Relaxed surfaces of ZnZrW3 (P4/nmm)

Miller indices refer to the conventional cell with roughly a = 3.2 Å, c = 33.5 Å. A slab's termination, or an adsorbate's site, needn't be the most stable one. Unless it was free, the lattice is the bulk crystal's, which may come from another functional.

A (001) slab (12 W, 4 Zn and 4 Zr atoms), relaxed in r2SCAN:
20
Lattice="3.1775 0 0 0 3.1775 0 0 0 47.1461" pbc="T T F"
Zn 2.383 2.383 7.67
Zr 0.794 0.794 9.432
Zn 2.383 2.383 11.22
Zr 0.794 0.794 13.093
W 2.383 2.383 14.92
W 0.794 0.794 16.439
W 2.383 2.383 18.062
W 0.794 0.794 19.611
W 2.383 2.383 21.207
W 0.794 0.794 22.779
W 2.383 2.383 24.367
W 0.794 0.794 25.939
W 2.383 2.383 27.535
W 0.794 0.794 29.084
W 2.383 2.383 30.707
W 0.794 0.794 32.226
Zr 2.383 2.383 34.053
Zn 0.794 0.794 35.926
Zr 2.383 2.383 37.714
Zn 0.794 0.794 39.477
